Cs2SH2Br4 (I4/mmm)

This crystal was built from K2SeCl2Br4 (I4/m; itself a constructed crystal) by replacing K by Cs, then replacing Se by S, then replacing Cl by H.

HSE06: hybrid DFT (VASP), gave the structure
r2SCAN: meta-GGA DFT (VASP), relaxed for itself
PET-MAD-S 1.6: machine-learned potential, relaxed for itself

Computing times, on virtual CPUs of a shared Intel Xeon server
Method | k-points | One run
HSE06 (VASP) | 2×2×2 | not given
r2SCAN (VASP) | 5×5×5 | not given
TASK (GPAW) | 5×5×5 | 4.5 min on 4 CPUs
DD-r2SCANH (VASP) | 3×3×3 | not given
PET-MAD-S 1.6 | n/a | under 1 s on 1 CPU
One run is the wall time to compute the 9-atom cell from scratch, at fixed geometry with those k-points, plus any analysis of its bands, orbitals and charges, which differs between methods. One run of DD-r2SCANH (VASP) leaves out the run for its permittivity. Semilocal runs correct the energies, forces and stresses of HSE06 (VASP) for a coarse k-mesh, and a single run's time leaves them out.

The formation energy's elemental references include the Br2 molecule and the S8 molecule. The HSE06 k-mesh is coarse, which can put its gap about 0.05 eV off.

Property | HSE06 | r2SCAN | PET-MAD-S 1.6
Band gap (eV) | 1.38 | 0.68 | n/a
Formation energy (eV/atom) | −0.541 | −0.673 | −0.648
Volume per atom (Å³) | 33.76 | 32.66 | 32.69
Bulk modulus (GPa) | n/a | n/a | 9
Harmonic-mean electron mass (m_e) | 0.638 | 0.613 | n/a
Harmonic-mean hole mass (m_e) | 2.97 | 2.55 | n/a

In HSE06 the gap is indirect; the conduction edge is mainly S p and Br p. In VASP, PBEsol gives a harmonic-mean hole mass of 2.52 m_e (while in GPAW it gives 2.17 m_e). TASK in the program GPAW disagrees on the harmonic-mean electron mass, giving 1.029 m_e. The hybrid DD-r2SCANH in the program VASP disagrees on the band gap, giving 2.15 eV.

At 0 K, PBEsol in the program GPAW finds a vibration that is very soft or unstable.

data_Cs2SH2Br4
_symmetry_space_group_name_H-M 'I4/mmm'
_symmetry_Int_Tables_number 139
_cell_length_a 7.614
_cell_length_b 7.614
_cell_length_c 10.483
_cell_angle_alpha 90
_cell_angle_beta 90
_cell_angle_gamma 90
loop_
_atom_site_label
_atom_site_fract_x
_atom_site_fract_y
_atom_site_fract_z
H1 0 0 0.1552
Cs1 0 0.5 0.25
S1 0 0 0
Br1 0.2275 0.2275 0